Relaxed structures from a DFT study of an adatom of O on free-standing monolayer WSe2 (2H) under 2% biaxial tension

They can include metastable forms and reference structures, such as a clean host or a free molecule. Learned potentials proposed many of the starting structures, and made any amorphous part.

A slab (OSe72W36, charge +2), relaxed in r2SCAN+rVV10:
109
Lattice="20.191 0 0 -10.0955 17.4859 0 0 0 19" pbc="T T F"
Se 6.739 1.941 7.142
Se 10.088 1.941 7.143
Se 0.001 1.968 7.111
Se 3.371 1.953 7.139
Se 13.457 1.953 7.14
Se 16.826 1.968 7.112
Se -1.682 4.873 7.142
Se 1.693 4.862 7.14
Se 5.045 4.858 7.143
Se 8.414 4.865 7.142
Se 11.783 4.857 7.143
Se 15.135 4.862 7.14
Se -3.359 7.772 7.144
Se -0.004 7.772 7.144
Se 3.365 7.779 7.142
Se 6.735 7.767 7.143
Se 10.092 7.767 7.143
Se 13.463 7.779 7.143
Se -5.05 10.682 7.144
Se -1.682 10.692 7.144
Se 1.686 10.681 7.144
Se 5.04 10.675 7.14
Se 8.414 10.685 7.141
Se 11.788 10.675 7.14
Se -6.724 13.602 7.142
Se -3.356 13.595 7.143
Se -0.007 13.596 7.143
Se 3.361 13.602 7.142
Se 6.717 13.575 7.108
Se 10.11 13.575 7.108
Se -8.378 16.502 7.109
Se -5.044 16.512 7.139
Se -1.681 16.52 7.142
Se 1.68 16.511 7.14
Se 5.015 16.502 7.109
Se 8.413 16.521 7.171
W 0.082 0.033 8.749
W 16.745 0.033 8.75
W 8.414 14.499 8.747
W 3.366 0.006 8.778
W 13.461 0.006 8.779
W -1.682 2.923 8.777
W 1.668 2.913 8.778
W 5.06 2.911 8.785
W 8.414 2.928 8.788
W 11.768 2.911 8.786
W 15.159 2.913 8.779
W 0.013 5.826 8.787
W 3.367 5.843 8.788
W 6.724 5.823 8.789
W 10.103 5.823 8.789
W 13.46 5.843 8.789
W 16.815 5.826 8.787
W -5.039 8.738 8.79
W 1.675 8.738 8.79
W 5.055 8.736 8.788
W 8.414 8.747 8.786
W 11.772 8.736 8.789
W -1.682 8.756 8.79
W -6.73 11.662 8.786
W -3.372 11.652 8.79
W 0.009 11.652 8.79
W 3.366 11.662 8.786
W 6.717 11.656 8.779
W 10.11 11.656 8.779
W -5.034 14.567 8.785
W -1.682 14.583 8.789
W 1.671 14.567 8.786
W 5.066 14.57 8.774
W 11.762 14.57 8.773
W -3.37 17.481 8.787
W 0.007 17.481 8.788
Se 8.414 16.527 10.251
Se -0.003 1.94 10.427
Se 3.365 1.948 10.423
Se 6.736 1.941 10.432
Se 10.091 1.941 10.432
Se 13.463 1.949 10.424
Se 16.831 1.941 10.427
Se -1.681 4.861 10.426
Se 1.69 4.853 10.43
Se 5.043 4.855 10.432
Se 8.414 4.864 10.436
Se 11.784 4.855 10.433
Se 15.137 4.853 10.431
Se -3.359 7.769 10.434
Se -0.004 7.769 10.434
Se 3.366 7.778 10.436
Se 6.736 7.769 10.434
Se 10.091 7.769 10.434
Se 13.462 7.778 10.436
Se -5.053 10.684 10.435
Se -1.682 10.693 10.436
Se 1.69 10.684 10.435
Se 5.046 10.683 10.431
Se 8.414 10.693 10.423
Se 11.782 10.683 10.431
Se -6.736 13.609 10.422
Se -3.36 13.598 10.434
Se -0.004 13.597 10.434
Se 3.373 13.609 10.423
Se 6.739 13.596 10.427
Se 10.089 13.596 10.427
Se -8.406 16.511 10.426
Se -5.053 16.513 10.428
Se -1.682 16.521 10.435
Se 1.689 16.513 10.429
Se 5.042 16.511 10.427
O 8.414 16.545 11.892

A slab (OSe72W36, charge +2, net moment 2 μB), relaxed in r2SCAN+rVV10:
109
Lattice="20.191 0 0 -10.0955 17.4859 0 0 0 19" pbc="T T F"
Se 10.095 1.939 7.742
Se 8.409 4.838 7.731
Se 11.782 4.837 7.73
Se 10.095 7.744 7.699
Se -3.366 7.786 7.709
Se 0 7.788 7.738
Se 3.368 7.788 7.711
Se 6.731 7.753 7.703
Se 13.461 7.754 7.702
Se -5.038 10.683 7.693
Se -1.68 10.707 7.706
Se 1.682 10.707 7.707
Se 5.039 10.685 7.694
Se 8.408 10.662 7.696
Se 11.783 10.66 7.695
Se -6.715 13.582 7.721
Se -3.364 13.618 7.728
Se 0 13.621 7.721
Se 3.366 13.62 7.729
Se 6.717 13.583 7.723
Se 10.094 13.574 7.73
Se 1.693 16.531 7.75
Se 3.322 1.942 7.825
Se 6.711 1.944 7.768
Se 13.479 1.944 7.767
Se 16.867 1.942 7.822
Se 5.043 4.835 7.753
Se 15.148 4.835 7.753
Se -1.677 4.897 7.759
Se 1.678 4.9 7.758
Se -8.429 16.501 7.84
Se -5.071 16.528 7.782
Se -1.692 16.532 7.75
Se 5.075 16.531 7.786
Se 8.431 16.503 7.837
Se -0.001 1.889 8.138
W 8.417 8.723 9.343
W 11.774 8.721 9.342
W 15.136 8.75 9.345
W 5.058 8.751 9.346
W 6.719 11.627 9.346
W 10.096 11.612 9.347
W 13.473 11.627 9.345
W 6.724 0.005 9.411
W 10.097 0.005 9.393
W 13.465 0.007 9.411
W 5.033 2.906 9.427
W 8.417 2.908 9.392
W 11.772 2.907 9.392
W 15.158 2.904 9.426
W 6.731 5.83 9.371
W 10.097 5.82 9.363
W 13.459 5.831 9.37
W -3.379 5.873 9.381
W 0.002 5.868 9.414
W 3.38 5.873 9.382
W -1.691 8.777 9.359
W 1.691 8.777 9.359
W -3.368 11.66 9.354
W 0.001 11.674 9.358
W 3.368 11.663 9.355
W 8.391 14.502 9.395
W 11.802 14.496 9.393
W -5.05 14.555 9.388
W -1.676 14.578 9.378
W 1.677 14.577 9.378
W 5.052 14.555 9.389
W -1.779 3.082 9.505
W 1.774 3.089 9.505
W -6.721 17.467 9.475
W 6.73 17.471 9.477
W 10.094 17.247 9.624
Se 10.095 1.943 11.042
Se 5.064 4.885 11.034
Se 8.417 4.865 11.018
Se 11.775 4.864 11.019
Se 15.127 4.885 11.032
Se -3.385 7.825 11.007
Se 0 7.844 11.015
Se 3.386 7.827 11.007
Se 6.737 7.779 10.999
Se 10.096 7.764 10.997
Se 13.456 7.779 10.998
Se -5.044 10.676 10.997
Se -1.684 10.71 11.004
Se 1.686 10.71 11.004
Se 5.045 10.678 10.998
Se 8.41 10.653 10.989
Se 11.783 10.652 10.988
Se -6.703 13.523 11.023
Se 6.705 13.525 11.024
Se 10.095 13.512 11.019
Se -3.356 13.587 11.016
Se 0 13.601 11.02
Se 3.357 13.589 11.017
Se -1.676 16.51 11.037
Se 1.677 16.509 11.038
Se 3.364 1.948 11.119
Se 6.74 1.949 11.055
Se 13.45 1.95 11.055
Se 16.821 1.949 11.122
Se -1.746 5.038 11.105
Se 1.748 5.042 11.107
Se -8.31 16.314 11.121
Se 8.312 16.32 11.127
Se -5.015 16.48 11.07
Se 5.017 16.483 11.068
O 0.027 0.864 11.294
Se -0.005 2.614 11.307

A slab (OSe72W36), relaxed in r2SCAN+rVV10:
109
Lattice="20.191 0 0 -10.0955 17.4859 0 0 0 19" pbc="T T F"
Se 3.368 1.944 7.13
Se 6.732 1.943 7.13
Se 10.094 1.943 7.13
Se 13.458 1.944 7.131
Se 0.007 1.969 7.103
Se 16.819 1.969 7.104
Se -1.682 4.863 7.132
Se 1.686 4.865 7.127
Se 5.049 4.858 7.13
Se 8.413 4.857 7.133
Se 11.777 4.858 7.13
Se 15.14 4.865 7.127
Se -3.365 7.774 7.132
Se 0 7.774 7.132
Se 3.365 7.772 7.133
Se 6.73 7.77 7.13
Se 10.096 7.77 7.13
Se 13.462 7.772 7.133
Se -5.045 10.684 7.132
Se -1.682 10.686 7.135
Se 1.68 10.684 7.132
Se 5.043 10.679 7.128
Se 8.413 10.683 7.131
Se 11.784 10.679 7.128
Se -6.725 13.597 7.132
Se -3.363 13.598 7.131
Se -0.002 13.598 7.132
Se 3.36 13.597 7.132
Se 6.711 13.581 7.104
Se 10.115 13.581 7.104
Se -8.387 16.507 7.103
Se -5.039 16.513 7.127
Se -1.682 16.513 7.133
Se 1.674 16.513 7.127
Se 5.022 16.507 7.104
Se 8.413 16.515 7.163
W 0.065 0.037 8.742
W 16.762 0.037 8.743
W 8.413 14.498 8.743
W 6.731 0.001 8.773
W 10.095 0.001 8.773
W 1.677 2.922 8.766
W 5.051 2.916 8.771
W 8.413 2.913 8.774
W 11.775 2.916 8.772
W 15.149 2.922 8.766
W 18.509 2.908 8.763
W -3.369 5.832 8.772
W 0.004 5.832 8.772
W 3.367 5.828 8.773
W 6.73 5.829 8.774
W 10.097 5.829 8.774
W 13.46 5.828 8.774
W -5.046 8.744 8.775
W -1.682 8.742 8.776
W 1.681 8.744 8.775
W 5.049 8.742 8.774
W 8.413 8.739 8.772
W 11.778 8.742 8.774
W -6.729 11.652 8.773
W -3.366 11.657 8.776
W 0.001 11.657 8.776
W 3.365 11.652 8.773
W 6.721 11.658 8.767
W 10.106 11.658 8.766
W -5.043 14.573 8.772
W -1.682 14.57 8.775
W 1.678 14.573 8.773
W 5.053 14.574 8.763
W 11.773 14.575 8.763
W -6.726 17.477 8.766
W 3.361 17.476 8.766
Se 8.414 16.515 10.249
Se 0.003 1.946 10.412
Se 3.364 1.942 10.406
Se 6.73 1.943 10.416
Se 10.096 1.943 10.416
Se 13.463 1.941 10.406
Se 16.823 1.946 10.412
Se -1.682 4.853 10.407
Se 1.684 4.858 10.415
Se 5.048 4.856 10.416
Se 8.413 4.857 10.415
Se 11.778 4.856 10.416
Se 15.142 4.858 10.415
Se -3.365 7.771 10.418
Se 0 7.771 10.418
Se 3.366 7.771 10.416
Se 6.731 7.771 10.416
Se 10.095 7.771 10.416
Se 13.461 7.771 10.416
Se -5.048 10.686 10.418
Se -1.682 10.686 10.417
Se 1.683 10.686 10.418
Se 5.048 10.684 10.416
Se 8.413 10.688 10.406
Se 11.779 10.684 10.416
Se -6.734 13.602 10.407
Se -3.366 13.6 10.418
Se 0.001 13.6 10.418
Se 3.369 13.602 10.408
Se 6.73 13.597 10.412
Se 10.097 13.597 10.412
Se -8.409 16.515 10.412
Se -5.046 16.515 10.415
Se -1.683 16.515 10.416
Se 1.681 16.514 10.416
Se 5.044 16.515 10.412
O 8.414 16.516 11.897

A slab (OSe72W36), relaxed in r2SCAN+rVV10:
109
Lattice="20.191 0 0 -10.0955 17.4859 0 0 0 19" pbc="T T F"
Se 6.712 1.938 7.729
Se 10.096 1.939 7.714
Se 13.48 1.938 7.729
Se 5.042 4.834 7.717
Se 8.41 4.837 7.694
Se 11.782 4.837 7.694
Se 15.151 4.834 7.717
Se -1.678 4.885 7.722
Se 1.68 4.885 7.722
Se 10.096 7.747 7.67
Se -3.365 7.787 7.671
Se 0.001 7.785 7.699
Se 3.367 7.787 7.671
Se 6.729 7.753 7.67
Se 13.463 7.753 7.67
Se -5.04 10.687 7.666
Se -1.68 10.706 7.672
Se 1.681 10.706 7.672
Se 5.041 10.687 7.666
Se 8.411 10.666 7.663
Se 11.782 10.666 7.663
Se -6.714 13.589 7.687
Se -3.366 13.619 7.692
Se 0.001 13.622 7.692
Se 3.368 13.62 7.691
Se 6.716 13.589 7.687
Se 10.096 13.581 7.695
Se -1.692 16.528 7.712
Se 1.693 16.528 7.712
Se 3.328 1.944 7.781
Se 16.864 1.944 7.782
Se -8.441 16.504 7.796
Se -5.084 16.537 7.757
Se 5.086 16.537 7.757
Se 8.442 16.504 7.797
Se 0.001 1.888 8.051
W 6.735 5.826 9.333
W 10.096 5.817 9.327
W 13.457 5.826 9.333
W -3.374 5.876 9.339
W 3.375 5.876 9.339
W -5.052 8.748 9.309
W 5.054 8.748 9.309
W 8.412 8.727 9.307
W 11.78 8.727 9.307
W -1.691 8.772 9.32
W 1.693 8.772 9.32
W 6.726 11.634 9.311
W 10.096 11.62 9.311
W 13.466 11.633 9.311
W -3.363 11.664 9.318
W 0.001 11.67 9.321
W 3.364 11.664 9.318
W -1.684 14.578 9.341
W 1.685 14.578 9.341
W 6.732 0.002 9.372
W 13.46 0.002 9.372
W 5.042 2.903 9.388
W 8.41 2.911 9.355
W 11.783 2.911 9.355
W 15.151 2.903 9.388
W 0.001 5.865 9.367
W 8.387 14.502 9.357
W 11.805 14.502 9.357
W -5.046 14.556 9.352
W 5.048 14.556 9.352
W -6.755 17.48 9.44
W 0.001 17.483 9.355
W 6.756 17.48 9.44
W -1.758 3.047 9.457
W 1.759 3.047 9.457
W 10.097 17.294 9.569
Se 6.741 1.944 11.016
Se 10.096 1.943 10.995
Se 13.451 1.944 11.016
Se 5.058 4.882 10.989
Se 8.416 4.863 10.981
Se 11.776 4.863 10.981
Se 15.134 4.882 10.989
Se -1.739 5.017 11.048
Se 1.741 5.017 11.048
Se -3.38 7.822 10.968
Se 0.001 7.833 10.971
Se 3.382 7.822 10.968
Se 6.734 7.776 10.959
Se 10.096 7.766 10.955
Se 13.459 7.776 10.959
Se -5.045 10.679 10.955
Se -1.683 10.706 10.965
Se 1.685 10.706 10.964
Se 5.046 10.679 10.955
Se 8.411 10.657 10.952
Se 11.781 10.657 10.952
Se -6.703 13.532 10.986
Se 6.704 13.532 10.986
Se 10.096 13.523 10.979
Se -3.357 13.589 10.981
Se 0.001 13.601 10.976
Se 3.359 13.589 10.981
Se -5.028 16.49 11.022
Se -1.676 16.507 11
Se 1.677 16.507 11
Se 5.029 16.49 11.022
Se 3.371 1.953 11.074
Se 16.821 1.953 11.075
Se -8.33 16.329 11.077
Se 8.332 16.329 11.077
O 0.002 0.839 11.337
Se 0 2.581 11.276

A slab (OSe72W36), relaxed in r2SCAN+rVV10:
109
Lattice="20.191 0 0 -10.0955 17.4859 0 0 0 19" pbc="T T F"
Se 6.709 1.937 7.73
Se 10.094 1.937 7.713
Se 13.48 1.937 7.73
Se 5.038 4.831 7.717
Se 8.407 4.835 7.691
Se 11.781 4.834 7.691
Se 15.15 4.831 7.717
Se -1.679 4.881 7.725
Se 1.677 4.88 7.725
Se 6.727 7.75 7.665
Se 10.094 7.745 7.664
Se 13.462 7.75 7.664
Se -3.367 7.783 7.667
Se -0.001 7.781 7.696
Se 3.364 7.783 7.667
Se -5.042 10.686 7.66
Se -1.682 10.704 7.666
Se 1.679 10.704 7.666
Se 5.039 10.686 7.66
Se 8.409 10.665 7.657
Se 11.78 10.665 7.657
Se -6.718 13.59 7.685
Se -3.369 13.62 7.688
Se -0.001 13.622 7.687
Se 3.367 13.62 7.688
Se 6.714 13.59 7.685
Se 10.094 13.582 7.694
Se -1.695 16.528 7.711
Se 1.692 16.528 7.711
Se 3.324 1.942 7.787
Se 16.865 1.943 7.787
Se -8.444 16.505 7.801
Se -5.088 16.537 7.758
Se 5.085 16.538 7.758
Se 8.441 16.504 7.801
Se -0.002 1.886 8.059
W 6.733 5.825 9.33
W 10.094 5.815 9.323
W 13.455 5.825 9.33
W -3.376 5.874 9.339
W 3.373 5.874 9.339
W 5.052 8.747 9.304
W 8.41 8.725 9.301
W 11.778 8.725 9.301
W 15.136 8.747 9.303
W -1.693 8.771 9.316
W 1.691 8.771 9.316
W 6.724 11.632 9.306
W 10.095 11.618 9.306
W 13.464 11.632 9.306
W -3.365 11.663 9.312
W -0.001 11.669 9.315
W 3.362 11.663 9.313
W -1.686 14.577 9.338
W 1.683 14.576 9.338
W 6.73 0.001 9.373
W 13.459 0.001 9.373
W 5.04 2.902 9.39
W 8.408 2.91 9.354
W 11.781 2.909 9.354
W 15.149 2.902 9.39
W -0.001 5.865 9.368
W 8.386 14.5 9.357
W 11.802 14.501 9.357
W -5.049 14.555 9.35
W 5.046 14.555 9.35
W -6.756 17.478 9.444
W -0.001 17.482 9.354
W 6.754 17.478 9.444
W -1.759 3.047 9.464
W 1.756 3.046 9.464
W 10.093 17.293 9.575
Se 10.094 7.765 10.948
Se -5.047 10.678 10.949
Se 5.044 10.678 10.95
Se 8.409 10.655 10.946
Se 11.78 10.655 10.946
Se 6.74 1.943 11.016
Se 10.094 1.941 10.994
Se 13.448 1.943 11.017
Se 5.057 4.883 10.988
Se 8.415 4.863 10.978
Se 11.773 4.863 10.978
Se 15.131 4.883 10.989
Se -3.383 7.823 10.964
Se -0.001 7.835 10.969
Se 3.38 7.823 10.965
Se 6.732 7.776 10.953
Se 13.456 7.776 10.953
Se -1.685 10.705 10.959
Se 1.682 10.705 10.959
Se -6.705 13.529 10.983
Se 6.702 13.528 10.984
Se 10.094 13.519 10.978
Se -3.359 13.586 10.977
Se -0.002 13.599 10.972
Se 3.356 13.586 10.977
Se -5.029 16.486 11.023
Se -1.677 16.505 10.999
Se 1.675 16.505 10.999
Se 5.026 16.487 11.023
Se 3.371 1.951 11.079
Se 16.818 1.951 11.079
Se -1.741 5.02 11.051
Se 1.738 5.019 11.051
Se -8.331 16.326 11.081
Se 8.329 16.324 11.081
O -0.008 0.838 11.343
Se 0 2.58 11.284

A slab (OSe72W36, charge +1, net moment 1 μB), relaxed in r2SCAN+rVV10:
109
Lattice="20.191 0 0 -10.0955 17.4859 0 0 0 19" pbc="T T F"
Se 3.369 1.948 7.134
Se 6.735 1.942 7.135
Se 10.091 1.943 7.135
Se 13.457 1.948 7.135
Se 0.004 1.969 7.107
Se 16.822 1.968 7.108
Se -1.682 4.868 7.136
Se 1.689 4.863 7.133
Se 5.047 4.858 7.136
Se 8.414 4.861 7.136
Se 11.78 4.858 7.136
Se 15.138 4.864 7.133
Se -3.362 7.773 7.137
Se -0.002 7.773 7.137
Se 3.365 7.775 7.137
Se 6.732 7.768 7.136
Se 10.094 7.769 7.136
Se 13.462 7.775 7.137
Se -5.048 10.683 7.137
Se -1.682 10.689 7.138
Se 1.683 10.683 7.137
Se 5.041 10.678 7.133
Se 8.413 10.684 7.136
Se 11.785 10.677 7.133
Se -6.725 13.599 7.136
Se -3.36 13.597 7.136
Se -0.005 13.597 7.137
Se 3.36 13.599 7.137
Se 6.714 13.578 7.106
Se 10.112 13.579 7.106
Se -8.383 16.504 7.105
Se -5.042 16.513 7.132
Se -1.682 16.516 7.136
Se 1.677 16.512 7.133
Se 5.018 16.505 7.106
Se 8.413 16.518 7.168
W 0.073 0.036 8.746
W 16.753 0.035 8.747
W 8.413 14.498 8.746
W 6.729 -0.001 8.779
W 10.097 -0.001 8.78
W -1.682 2.915 8.77
W 1.674 2.918 8.772
W 5.054 2.914 8.777
W 8.413 2.92 8.78
W 11.772 2.914 8.778
W 15.153 2.919 8.773
W 0.007 5.829 8.779
W 3.366 5.835 8.78
W 6.728 5.826 8.78
W 10.098 5.827 8.78
W 13.46 5.835 8.78
W 16.82 5.829 8.779
W -5.044 8.742 8.782
W -1.682 8.748 8.782
W 1.68 8.741 8.782
W 5.051 8.739 8.78
W 8.413 8.742 8.779
W 11.776 8.739 8.78
W -6.73 11.656 8.779
W -3.368 11.655 8.782
W 0.003 11.655 8.782
W 3.365 11.656 8.779
W 6.72 11.658 8.773
W 10.107 11.658 8.773
W -5.039 14.571 8.778
W -1.682 14.575 8.781
W 1.675 14.571 8.779
W 5.058 14.574 8.769
W 11.769 14.573 8.768
W -6.729 17.483 8.771
W 3.363 17.483 8.772
Se 8.414 16.521 10.25
Se 0 1.943 10.42
Se 3.364 1.945 10.414
Se 6.733 1.942 10.423
Se 10.093 1.943 10.424
Se 13.462 1.945 10.415
Se 16.826 1.943 10.42
Se -1.682 4.857 10.417
Se 1.687 4.856 10.422
Se 5.046 4.856 10.423
Se 8.413 4.86 10.425
Se 11.78 4.856 10.424
Se 15.14 4.856 10.423
Se -3.362 7.77 10.426
Se -0.002 7.77 10.425
Se 3.366 7.774 10.425
Se 6.733 7.77 10.424
Se 10.093 7.77 10.424
Se 13.461 7.775 10.426
Se -5.05 10.685 10.426
Se -1.682 10.689 10.426
Se 1.686 10.685 10.426
Se 5.046 10.683 10.423
Se 8.413 10.69 10.414
Se 11.78 10.683 10.423
Se -6.735 13.606 10.414
Se -3.363 13.599 10.425
Se -0.002 13.599 10.426
Se 3.371 13.605 10.415
Se 6.733 13.596 10.42
Se 10.093 13.596 10.42
Se -8.407 16.513 10.42
Se -5.05 16.514 10.421
Se -1.682 16.518 10.425
Se 1.684 16.514 10.422
Se 5.042 16.513 10.42
O 8.414 16.529 11.895

A slab (OSe72W36, charge +1, net moment 1 μB), relaxed in r2SCAN+rVV10:
109
Lattice="20.191 0 0 -10.0955 17.4859 0 0 0 19" pbc="T T F"
Se 10.097 1.939 7.741
Se 5.042 4.833 7.746
Se 8.408 4.834 7.722
Se 11.782 4.836 7.719
Se 15.152 4.832 7.747
Se 10.097 7.744 7.688
Se 13.463 7.749 7.691
Se -3.365 7.785 7.695
Se 0.001 7.786 7.727
Se 3.367 7.787 7.7
Se 6.73 7.754 7.691
Se -5.036 10.683 7.683
Se -1.68 10.706 7.695
Se 1.682 10.71 7.695
Se 5.044 10.69 7.687
Se 8.409 10.664 7.684
Se 11.782 10.665 7.684
Se -6.715 13.583 7.713
Se -3.366 13.621 7.719
Se 0.004 13.625 7.715
Se 3.369 13.624 7.72
Se 6.719 13.594 7.721
Se 10.095 13.58 7.724
Se -1.693 16.531 7.744
Se 1.695 16.533 7.744
Se 3.316 1.94 7.828
Se 6.707 1.943 7.763
Se 13.478 1.938 7.762
Se 16.861 1.944 7.819
Se -1.68 4.884 7.759
Se 1.675 4.898 7.751
Se -8.436 16.504 7.844
Se -5.071 16.529 7.777
Se 5.09 16.54 7.794
Se 8.436 16.504 7.833
Se -0.001 1.887 8.12
W 8.416 8.723 9.329
W 11.779 8.725 9.328
W 15.138 8.748 9.331
W -1.692 8.773 9.346
W 1.692 8.779 9.346
W 5.057 8.752 9.332
W 6.727 11.633 9.337
W 10.093 11.615 9.336
W 13.473 11.625 9.333
W -3.365 11.663 9.341
W 0 11.674 9.345
W 3.368 11.665 9.343
W 6.726 0.006 9.406
W 10.095 0.002 9.387
W 13.462 0.003 9.408
W 5.031 2.907 9.423
W 8.413 2.907 9.385
W 11.779 2.913 9.385
W 15.146 2.905 9.423
W 6.733 5.832 9.36
W 10.095 5.818 9.351
W 13.457 5.825 9.359
W -3.375 5.879 9.371
W 0.001 5.87 9.403
W 3.379 5.873 9.372
W 8.395 14.502 9.394
W 11.805 14.493 9.388
W -5.051 14.556 9.381
W -1.678 14.576 9.369
W 1.684 14.581 9.37
W 5.046 14.557 9.385
W 1.761 3.09 9.501
W 18.416 3.054 9.501
W -6.719 17.461 9.472
W 6.757 17.483 9.483
W 10.08 17.264 9.622
Se 6.739 1.95 11.049
Se 10.097 1.944 11.03
Se 5.064 4.888 11.024
Se 8.417 4.865 11.007
Se 11.774 4.867 11.009
Se 15.13 4.887 11.021
Se -3.383 7.828 10.996
Se 0 7.845 11.001
Se 3.385 7.829 10.994
Se 6.736 7.782 10.985
Se 10.098 7.765 10.979
Se 13.457 7.777 10.982
Se -5.042 10.674 10.981
Se -1.684 10.707 10.989
Se 1.685 10.711 10.99
Se 5.048 10.68 10.982
Se 8.411 10.651 10.977
Se 11.783 10.652 10.974
Se -6.701 13.518 11.014
Se 6.705 13.529 11.017
Se 10.098 13.51 11.013
Se -3.356 13.585 11.006
Se 0.002 13.6 11.006
Se 3.356 13.587 11.011
Se -1.676 16.507 11.03
Se 1.676 16.509 11.033
Se 3.358 1.948 11.111
Se 13.446 1.946 11.051
Se 16.808 1.957 11.119
Se -1.744 5.028 11.089
Se 1.745 5.045 11.096
Se -8.315 16.311 11.112
Se 8.319 16.321 11.132
Se -5.012 16.478 11.065
Se 5.027 16.487 11.06
O 0.086 0.859 11.317
Se -0.017 2.606 11.31

A slab (OSe72W36, charge +1, net moment 1 μB), relaxed in HSE06:
109
Lattice="20.1177 0 0 -10.0589 17.4225 0 0 0 19" pbc="T T F"
Se 8.378 4.818 7.735
Se 11.736 4.818 7.731
Se 6.705 7.725 7.709
Se 10.058 7.715 7.707
Se 13.412 7.72 7.708
Se -3.355 7.755 7.711
Se -0.001 7.756 7.744
Se 3.357 7.761 7.717
Se -5.019 10.639 7.701
Se 5.023 10.648 7.707
Se 8.377 10.622 7.703
Se 11.737 10.621 7.702
Se -1.673 10.663 7.713
Se 1.675 10.666 7.714
Se -6.687 13.526 7.724
Se 6.691 13.537 7.735
Se 10.053 13.523 7.736
Se -3.353 13.563 7.734
Se 0.002 13.57 7.732
Se 3.355 13.569 7.735
Se 3.307 1.931 7.841
Se 6.685 1.933 7.77
Se 10.057 1.93 7.751
Se 13.423 1.929 7.768
Se 16.793 1.935 7.822
Se 5.025 4.817 7.756
Se 15.092 4.816 7.758
Se -1.677 4.865 7.769
Se 1.671 4.887 7.757
Se 8.4 16.438 7.837
Se -5.043 16.46 7.779
Se -1.685 16.467 7.756
Se 1.686 16.466 7.754
Se 5.067 16.477 7.805
Se -8.401 16.435 7.858
Se -0.004 1.88 8.123
W 5.04 8.718 9.348
W 8.383 8.69 9.345
W 11.735 8.689 9.343
W 15.082 8.712 9.345
W 10.055 11.571 9.35
W 13.423 11.58 9.346
W 6.7 0.001 9.411
W 10.059 0 9.394
W 13.407 0.003 9.412
W 5.022 2.899 9.427
W 8.38 2.895 9.392
W 11.734 2.9 9.391
W 15.085 2.891 9.425
W 0.004 5.844 9.413
W 6.708 5.808 9.371
W 10.058 5.795 9.364
W 13.404 5.803 9.369
W -3.364 5.854 9.38
W 3.366 5.851 9.382
W -1.689 8.737 9.36
W 1.685 8.742 9.361
W -3.353 11.614 9.355
W 0 11.627 9.361
W 3.352 11.62 9.359
W 6.701 11.586 9.352
W 8.36 14.448 9.402
W 11.763 14.426 9.394
W -5.031 14.501 9.389
W -1.675 14.52 9.38
W 1.677 14.523 9.381
W 5.027 14.501 9.394
W 18.34 3.037 9.501
W 1.751 3.091 9.503
W -6.675 17.386 9.472
W 6.731 17.419 9.485
W 10.032 17.194 9.626
Se 10.058 1.935 11.033
Se 8.386 4.844 11.014
Se 11.73 4.845 11.016
Se 5.045 4.868 11.029
Se 15.072 4.865 11.023
Se 6.711 7.749 10.996
Se 10.06 7.734 10.99
Se 13.407 7.744 10.992
Se -3.373 7.793 11.006
Se -0.002 7.81 11.011
Se 3.374 7.798 11.004
Se -5.025 10.632 10.992
Se 5.028 10.639 10.994
Se 8.38 10.611 10.989
Se 11.739 10.611 10.984
Se -1.679 10.664 11.001
Se 1.678 10.668 11.003
Se -6.676 13.465 11.02
Se -3.345 13.532 11.013
Se 0 13.549 11.015
Se 3.344 13.537 11.02
Se 6.678 13.477 11.025
Se 10.058 13.461 11.019
Se -1.67 16.446 11.033
Se 1.668 16.446 11.037
Se 3.35 1.942 11.104
Se 6.715 1.939 11.051
Se 13.392 1.937 11.052
Se 16.734 1.951 11.118
Se -1.741 5.003 11.092
Se 1.742 5.029 11.103
Se -8.281 16.241 11.104
Se 8.28 16.262 11.136
Se -4.989 16.413 11.072
Se 5.005 16.429 11.06
O 0.136 0.867 11.281
Se -0.025 2.6 11.299
